Relaxed structures: R-3m PdCoO2(0001) on P4/mcc NbTe4(100)

20 cells of PdCoO2(0001) on 3 of NbTe4(100), with [10-10] along [011]; the film is strained by +2.5% and −3.9% in the plane and +0.5% along its normal. The learned potential PET-MAD placed the film on the substrate, for up to three pairs of terminations. DFT then relaxed up to 6 Å on each side of the interface, with the rest of the substrate held and the rest of the film rigid, and the same atoms of each slab alone.

The interface (40 Co, 12 Nb, 80 O, 40 Pd and 48 Te atoms), relaxed in r2SCAN+rVV10:
220
Lattice="6.5496 6.8945 0 -13.0993 6.8945 0 0 0 35.84" pbc="T T F"
Te -5.915 3.455 6.699
Te 0.634 3.455 6.699
Te -7.19 6.892 6.699
Te -0.64 6.892 6.699
Te 5.909 6.892 6.699
Te -5.915 10.349 6.699
Te -2.065 3.453 7.78
Te -11.037 6.894 7.782
Te -4.488 6.894 7.782
Te 2.062 6.894 7.782
Te -8.615 10.348 7.78
Te -2.065 10.348 7.78
Nb -0.001 1.731 8.909
Nb -6.551 5.178 8.912
Nb -0.001 5.178 8.912
Nb -6.55 8.625 8.909
Nb -0.001 8.625 8.909
Nb -6.551 12.073 8.912
Te -4.401 3.452 9.774
Te 2.148 3.452 9.774
Te -8.698 6.898 9.777
Te -2.148 6.898 9.777
Te 4.402 6.898 9.777
Te -4.401 10.346 9.774
Te -1.033 3.447 11.018
Te -12.069 6.897 11.018
Te -5.519 6.897 11.018
Te 1.03 6.897 11.018
Te -7.583 10.341 11.018
Te -1.033 10.341 11.018
Te -5.488 10.34 13.04
Te -5.432 3.463 13.056
Te 5.48 6.737 13.069
Te -7.562 6.813 13.075
Te -1.116 7.134 13.082
Te 0.846 3.466 13.422
Te -10.903 6.861 14.319
Te -4.305 6.879 14.286
Te -8.7 10.295 14.272
Te 2.1 6.788 14.4
Te -2.118 10.311 14.376
Te -2.115 3.376 14.471
Nb -0.261 5.544 15.124
Nb -6.507 8.589 15.074
Nb 0.117 8.784 15.141
Nb -0.058 1.311 15.162
Nb -6.475 5.15 15.151
Nb -6.519 11.956 15.174
Te -4.314 3.343 16.509
Te -8.516 6.798 16.529
Te -4.438 10.291 16.514
Te 4.438 6.875 16.6
Te -0.411 3.446 17.083
Te -5.593 6.902 17.095
Te -7.387 10.212 17.138
Te -2.428 6.578 17.178
Te 0.68 6.973 17.226
Te 2.731 3.437 17.272
Te -12.147 6.72 17.329
Te -0.779 10.375 17.313
Pd -4.114 2.709 19.157
Pd -8.064 6.786 19.189
Pd 4.422 7.381 19.195
Pd -4.758 10.226 19.192
Pd -1.515 3.311 19.338
Pd 1.071 3.963 19.261
Pd -6.111 4.634 19.309
Pd 3.717 4.657 19.331
Pd -3.427 5.417 19.296
Pd -10.644 6.139 19.309
Pd -0.824 6.157 19.253
Pd -2.798 8.101 19.298
Pd -10.008 8.891 19.349
Pd -0.169 8.858 19.318
Pd -2.183 10.876 19.339
Pd -6.7 12.342 19.32
Pd 0.453 1.233 19.378
Pd 1.838 6.776 19.392
Pd -5.446 7.421 19.459
Pd -7.346 9.563 19.472
O -4.1 2.608 21.335
O 0.477 1.257 21.434
O -1.501 3.301 21.392
O 1.137 3.998 21.397
O -6.053 4.7 21.405
O 3.77 4.688 21.41
O -3.463 5.361 21.389
O -0.818 6.045 21.396
O -10.634 6.05 21.394
O 1.812 6.739 21.419
O -8.028 6.751 21.366
O 4.415 7.438 21.353
O -2.801 8.145 21.384
O -9.991 8.796 21.412
O -0.168 8.797 21.415
O -4.758 10.195 21.362
O -2.152 10.893 21.4
O -6.728 12.242 21.412
O -5.408 7.446 21.462
O -7.376 9.484 21.472
Co -5.626 3.094 22.349
Co -3.025 3.781 22.348
Co 2.892 7.929 22.345
Co -1.059 1.721 22.362
Co 1.568 2.414 22.374
Co -0.398 4.479 22.366
Co -7.595 5.167 22.356
Co 2.231 5.166 22.375
Co -4.973 5.852 22.384
Co 4.848 5.86 22.363
Co -12.179 6.544 22.363
Co -2.358 6.542 22.353
Co -9.556 7.223 22.365
Co 0.262 7.228 22.374
Co -6.948 7.912 22.398
Co -4.317 8.627 22.373
Co -1.701 9.304 22.361
Co -8.911 9.988 22.386
Co -6.282 10.681 22.38
Co -3.67 11.37 22.36
O -2.59 2.212 23.328
O 0.032 2.896 23.338
O 2.658 3.589 23.342
O -4.545 4.268 23.333
O -1.938 4.964 23.33
O -9.126 5.647 23.334
O 0.695 5.645 23.341
O -6.513 6.33 23.346
O 3.319 6.356 23.336
O -3.878 7.04 23.341
O 5.936 7.037 23.334
O -11.093 7.719 23.338
O -1.273 7.718 23.332
O -8.485 8.405 23.349
O 1.36 8.414 23.329
O -3.231 9.8 23.335
O -0.608 10.478 23.331
O -7.82 11.172 23.346
O -5.197 11.864 23.335
O -5.847 9.099 23.352
Pd -2.578 2.197 25.333
Pd 0.042 2.887 25.333
Pd 2.662 3.576 25.333
Pd -4.543 4.266 25.333
Pd -1.923 4.955 25.333
Pd -9.128 5.644 25.333
Pd 0.697 5.644 25.333
Pd -6.508 6.334 25.333
Pd 3.317 6.334 25.333
Pd -3.888 7.023 25.333
Pd 5.937 7.023 25.333
Pd -11.093 7.713 25.333
Pd -1.268 7.713 25.333
Pd -8.473 8.402 25.333
Pd 1.352 8.402 25.333
Pd -5.853 9.092 25.333
Pd -3.233 9.781 25.333
Pd -0.613 10.471 25.333
Pd -7.818 11.16 25.333
Pd -5.198 11.85 25.333
O -2.575 2.188 27.299
O 0.045 2.877 27.299
O 2.664 3.567 27.299
O -4.54 4.256 27.299
O -1.92 4.946 27.299
O -9.125 5.635 27.299
O 0.7 5.635 27.299
O -6.505 6.325 27.299
O 3.319 6.325 27.299
O -3.885 7.014 27.299
O 5.939 7.014 27.299
O -11.09 7.704 27.299
O -1.265 7.703 27.299
O -8.47 8.393 27.299
O 1.355 8.393 27.299
O -5.85 9.082 27.299
O -3.23 9.772 27.299
O -0.61 10.461 27.299
O -7.815 11.151 27.299
O -5.195 11.84 27.299
Co 0.476 1.299 28.296
Co -4.109 2.678 28.296
Co -1.489 3.367 28.296
Co 1.131 4.057 28.296
Co -6.074 4.746 28.296
Co 3.751 4.746 28.296
Co -3.454 5.436 28.296
Co -10.659 6.125 28.296
Co -0.834 6.125 28.296
Co -8.039 6.815 28.296
Co 1.786 6.815 28.296
Co -5.419 7.504 28.296
Co 4.406 7.504 28.296
Co -2.799 8.194 28.296
Co -10.004 8.883 28.296
Co -0.179 8.883 28.296
Co -7.384 9.572 28.296
Co -4.764 10.262 28.296
Co -2.144 10.951 28.296
Co -6.729 12.33 28.296
O -1.055 1.776 29.175
O 1.565 2.466 29.175
O -5.64 3.155 29.175
O -3.02 3.844 29.175
O -0.4 4.534 29.175
O -7.605 5.223 29.175
O 2.22 5.223 29.175
O -4.985 5.913 29.175
O 4.84 5.913 29.175
O -12.19 6.602 29.175
O -2.365 6.602 29.175
O -9.57 7.292 29.175
O 0.255 7.292 29.175
O -6.95 7.981 29.175
O 2.875 7.981 29.175
O -4.33 8.671 29.175
O -1.71 9.36 29.175
O -8.915 10.05 29.175
O -6.295 10.739 29.175
O -3.675 11.428 29.175

The strained slab of R-3m PdCoO2(0001) alone (40 Co, 80 O and 40 Pd atoms), relaxed in r2SCAN+rVV10:
160
Lattice="6.5496 6.8945 0 -13.0993 6.8945 0 0 0 23.04" pbc="T T F"
Pd 0.489 1.261 6.597
Pd -4.096 2.64 6.597
Pd -1.476 3.329 6.597
Pd 1.144 4.019 6.597
Pd -6.061 4.708 6.597
Pd 3.763 4.708 6.597
Pd -3.441 5.398 6.598
Pd -10.646 6.087 6.598
Pd -0.821 6.087 6.597
Pd -8.026 6.777 6.597
Pd 1.799 6.777 6.597
Pd -5.406 7.466 6.597
Pd 4.418 7.466 6.598
Pd -2.786 8.156 6.597
Pd -9.991 8.845 6.597
Pd -0.166 8.845 6.597
Pd -7.371 9.535 6.597
Pd -4.751 10.224 6.597
Pd -2.131 10.913 6.597
Pd -6.716 12.292 6.597
O 0.489 1.218 8.646
O -4.097 2.597 8.646
O -1.477 3.287 8.647
O 1.143 3.976 8.646
O -6.062 4.665 8.647
O 3.763 4.665 8.647
O -3.441 5.355 8.647
O -10.646 6.044 8.647
O -0.822 6.044 8.647
O -8.027 6.734 8.646
O 1.798 6.734 8.647
O -5.407 7.423 8.646
O 4.418 7.423 8.647
O -2.787 8.113 8.646
O -9.992 8.802 8.646
O -0.167 8.802 8.647
O -7.371 9.492 8.647
O -4.752 10.181 8.646
O -2.132 10.871 8.646
O -6.716 12.249 8.646
Co -1.044 1.706 9.613
Co 1.576 2.395 9.614
Co -5.629 3.085 9.614
Co -3.009 3.774 9.614
Co -0.389 4.463 9.614
Co -7.594 5.153 9.614
Co 2.231 5.153 9.614
Co -4.974 5.842 9.613
Co 4.851 5.842 9.614
Co -12.179 6.532 9.614
Co -2.354 6.532 9.614
Co -9.559 7.221 9.614
Co 0.266 7.221 9.613
Co -6.939 7.911 9.614
Co 2.886 7.911 9.614
Co -4.319 8.6 9.614
Co -1.699 9.29 9.614
Co -8.904 9.979 9.614
Co -6.284 10.669 9.614
Co -3.664 11.358 9.614
O -2.575 2.194 10.586
O 0.044 2.883 10.586
O 2.664 3.573 10.586
O -4.541 4.263 10.586
O -1.921 4.952 10.586
O -9.126 5.641 10.586
O 0.699 5.641 10.586
O -6.505 6.33 10.586
O 3.319 6.331 10.586
O -3.886 7.02 10.586
O 5.938 7.02 10.586
O -11.091 7.709 10.586
O -1.266 7.71 10.586
O -8.471 8.399 10.586
O 1.353 8.399 10.586
O -5.851 9.088 10.586
O -3.231 9.778 10.586
O -0.611 10.467 10.586
O -7.816 11.157 10.586
O -5.195 11.846 10.586
Pd -2.575 2.186 12.588
Pd 0.045 2.875 12.588
Pd 2.665 3.565 12.588
Pd -4.54 4.254 12.588
Pd -1.92 4.944 12.588
Pd -9.125 5.633 12.588
Pd 0.7 5.633 12.588
Pd -6.505 6.322 12.588
Pd 3.32 6.322 12.588
Pd -3.885 7.012 12.588
Pd 5.94 7.012 12.588
Pd -11.089 7.701 12.588
Pd -1.265 7.701 12.588
Pd -8.47 8.391 12.588
Pd 1.355 8.391 12.588
Pd -5.85 9.08 12.588
Pd -3.23 9.77 12.588
Pd -0.61 10.459 12.588
Pd -7.815 11.149 12.588
Pd -5.195 11.838 12.588
O -2.572 2.176 14.554
O 0.048 2.866 14.554
O 2.668 3.555 14.554
O -4.537 4.245 14.554
O -1.917 4.934 14.554
O -9.122 5.624 14.554
O 0.703 5.624 14.554
O -6.502 6.313 14.554
O 3.323 6.313 14.554
O -3.882 7.003 14.554
O 5.943 7.003 14.554
O -11.087 7.692 14.554
O -1.262 7.692 14.554
O -8.467 8.382 14.554
O 1.358 8.382 14.554
O -5.847 9.071 14.554
O -3.227 9.76 14.554
O -0.607 10.45 14.554
O -7.812 11.139 14.554
O -5.192 11.829 14.554
Co 0.479 1.287 15.55
Co -4.106 2.666 15.55
Co -1.486 3.356 15.55
Co 1.134 4.045 15.55
Co -6.071 4.735 15.55
Co 3.754 4.735 15.55
Co -3.451 5.424 15.55
Co -10.655 6.114 15.55
Co -0.831 6.114 15.55
Co -8.035 6.803 15.55
Co 1.789 6.803 15.55
Co -5.416 7.492 15.55
Co 4.409 7.492 15.55
Co -2.796 8.182 15.55
Co -10 8.871 15.55
Co -0.176 8.871 15.55
Co -7.381 9.561 15.55
Co -4.761 10.25 15.55
Co -2.141 10.94 15.55
Co -6.726 12.319 15.55
O -1.052 1.765 16.43
O 1.568 2.454 16.43
O -5.637 3.143 16.43
O -3.017 3.833 16.43
O -0.397 4.522 16.43
O -7.601 5.212 16.43
O 2.223 5.212 16.43
O -4.982 5.901 16.43
O 4.843 5.901 16.43
O -12.186 6.591 16.43
O -2.362 6.591 16.43
O -9.566 7.28 16.43
O 0.258 7.28 16.43
O -6.947 7.97 16.43
O 2.878 7.97 16.43
O -4.327 8.659 16.43
O -1.707 9.348 16.43
O -8.911 10.038 16.43
O -6.292 10.727 16.43
O -3.672 11.417 16.43
